Relaxed crystal structures

Be5Si2N6 (C222), relaxed in HSE06:
{"group": "C222", "cell": {"a": 4.031, "b": 11.979, "c": 4.046}, "sites": [["Be", "2b", 0, 0.5, 0], ["Be", "2c", 0.5, 0, 0.5], ["Be", "2d", 0, 0, 0.5], ["Be", "4h", 0, 0.3244, 0.5], ["Si", "4g", 0, 0.1606, 0], ["N", "8l", 0.2569, 0.0811, 0.2599], ["N", "4k", 0.25, 0.25, 0.7609]]}

Be5Si2N6 (Cm), relaxed in HSE06:
{"group": "Cm", "cell": {"a": 4.95, "b": 8.571, "c": 14.151, "beta": 89.95}, "sites": [["N", "2a", 0, 0, 0], ["N", "4b", 0.0002, 0.3334, -0.0006], ["Be", "2a", 0.3314, 0, 0.0534], ["Be", "4b", 0.3345, 0.3345, 0.0535], ["N", "2a", 0.3368, 0, 0.1735], ["N", "4b", 0.3307, 0.3316, 0.1737], ["Be", "2a", 0.0025, 0, 0.2176], ["Si", "4b", -0.0014, 0.3326, 0.2135], ["N", "2a", 0.0015, 0, 0.3407], ["N", "4b", 0.002, 0.3344, 0.3366], ["Si", "2a", 0.6723, 0, 0.3744], ["Be", "4b", 0.6664, 0.3349, 0.3767], ["N", "2a", 0.6669, 0, 0.5], ["N", "4b", 0.6718, 0.3311, 0.5057], ["Si", "2a", 0.007, 0, 0.5296], ["Be", "4b", 0.0008, 0.3313, 0.5271], ["Be", "2a", 0.6647, 0, 0.6479], ["Be", "4b", 0.6727, 0.3295, 0.6393], ["N", "2a", 0.0005, 0, 0.6553], ["N", "4b", 0.0028, 0.3339, 0.6651], ["Be", "2a", 0.0017, 0, 0.7844], ["Si", "4b", 0, 0.3328, 0.7874], ["N", "2a", 0.6656, 0, 0.8258], ["N", "4b", 0.6677, 0.3327, 0.8264], ["Be", "2a", 0.6699, 0, 0.9481], ["Be", "4b", 0.6654, 0.3348, 0.9483]]}

Be5Si2N6 (Cm), no spin, relaxed in HSE06:
{"group": "Cm", "cell": {"a": 4.935, "b": 8.547, "c": 14.258, "beta": 90.03}, "sites": [["N", "2a", 0, 0, 0], ["N", "4b", 0.0006, 0.3339, 0], ["Be", "2a", 0.3376, 0, 0.054], ["Be", "4b", 0.332, 0.3351, 0.0532], ["N", "2a", 0.3301, 0, 0.1735], ["N", "4b", 0.3363, 0.3315, 0.1734], ["Be", "2a", 0.6647, 0, 0.2167], ["Si", "4b", 0.6682, 0.3327, 0.2139], ["N", "2a", 0.663, 0, 0.338], ["N", "4b", 0.6644, 0.3346, 0.3364], ["Si", "2a", -0.0114, 0, 0.3735], ["Be", "4b", 0.0038, 0.3356, 0.3747], ["N", "2a", 0.0024, 0, 0.4989], ["N", "4b", 0.0037, 0.3314, 0.5056], ["Si", "2a", 0.3403, 0, 0.532], ["Be", "4b", 0.3335, 0.3312, 0.5261], ["Be", "2a", -0.004, 0, 0.6458], ["Be", "4b", 0.0061, 0.3287, 0.639], ["N", "2a", 0.3328, 0, 0.6554], ["N", "4b", 0.3358, 0.3342, 0.6658], ["Be", "2a", 0.3342, 0, 0.7865], ["Si", "4b", 0.3334, 0.333, 0.7875], ["N", "2a", 0.6682, 0, 0.8266], ["N", "4b", 0.6661, 0.3327, 0.8269], ["Be", "2a", 0.6631, 0, 0.9482], ["Be", "4b", 0.6689, 0.3352, 0.9491]]}

Be5Si2N6 (Pmma), relaxed in HSE06:
{"group": "Pmma", "cell": {"a": 17.051, "b": 2.831, "c": 4.084}, "sites": [["Be", "4j", 0.01, 0.5, 0.2511], ["Be", "4i", 0.089, 0, 0.7887], ["Be", "2e", 0.25, 0, 0.8015], ["Si", "4j", 0.1656, 0.5, 0.3026], ["N", "2a", 0, 0, 0], ["N", "4j", 0.0819, 0.5, 0.5437], ["N", "4i", 0.1671, 0, 0.0533], ["N", "2f", 0.25, 0.5, 0.5482]]}

Be5Si2N6 (Pmm2), relaxed in HSE06:
{"group": "Pmm2", "cell": {"a": 8.515, "b": 2.841, "c": 4.092}, "sites": [["Be", "1b", 0, 0.5, 0.25], ["Be", "1b", 0, 0.5, 0.7498], ["Be", "2e", 0.1819, 0, 0.7688], ["Be", "1c", 0.5, 0, 0.7806], ["Si", "2f", 0.3307, 0.5, 0.2817], ["N", "1a", 0, 0, -0.0194], ["N", "2f", 0.1645, 0.5, 0.5234], ["N", "2e", 0.3346, 0, 0.034], ["N", "1d", 0.5, 0.5, 0.5274]]}

Be5Si2N6 (Pmm2), relaxed in r2SCAN:
{"group": "Pmm2", "cell": {"a": 8.534, "b": 2.847, "c": 4.103}, "sites": [["Be", "1b", 0, 0.5, 0.25], ["Be", "1b", 0, 0.5, 0.7497], ["Be", "2e", 0.1821, 0, 0.7695], ["Be", "1c", 0.5, 0, 0.7815], ["Si", "2f", 0.3307, 0.5, 0.2825], ["N", "1a", 0, 0, -0.0195], ["N", "2f", 0.1647, 0.5, 0.5241], ["N", "2e", 0.3346, 0, 0.0352], ["N", "1d", 0.5, 0.5, 0.5278]]}

Be5C2N6 (C222), relaxed in HSE06:
{"group": "C222", "cell": {"a": 3.737, "b": 10.982, "c": 3.871}, "sites": [["Be", "2b", 0, 0.5, 0], ["Be", "2c", 0.5, 0, 0.5], ["Be", "2d", 0, 0, 0.5], ["Be", "4h", 0, 0.319, 0.5], ["C", "4g", 0, 0.1687, 0], ["N", "8l", 0.2346, 0.0907, 0.2454], ["N", "4k", 0.25, 0.25, 0.7962]]}

BeCN2 (I-42d), no spin, relaxed in HSE06:
{"group": "I-42d", "cell": {"a": 3.733, "c": 6.909}, "sites": [["Be", "4a", 0, 0, 0], ["C", "4b", 0, 0, 0.5], ["N", "8d", 0.2967, 0.25, 0.125]]}

Mg5Ge2N6 (Pmma), relaxed in HSE06:
{"group": "Pmma", "cell": {"a": 19.492, "b": 3.175, "c": 4.944}, "sites": [["Mg", "4j", 0.0226, 0.5, 0.2493], ["Mg", "4i", 0.0966, 0, 0.8118], ["Mg", "2e", 0.25, 0, 0.8405], ["Ge", "4j", 0.1703, 0.5, 0.3425], ["N", "2a", 0, 0, 0], ["N", "4j", 0.0915, 0.5, 0.5565], ["N", "4i", 0.1693, 0, 0.1211], ["N", "2f", 0.25, 0.5, 0.5606]]}
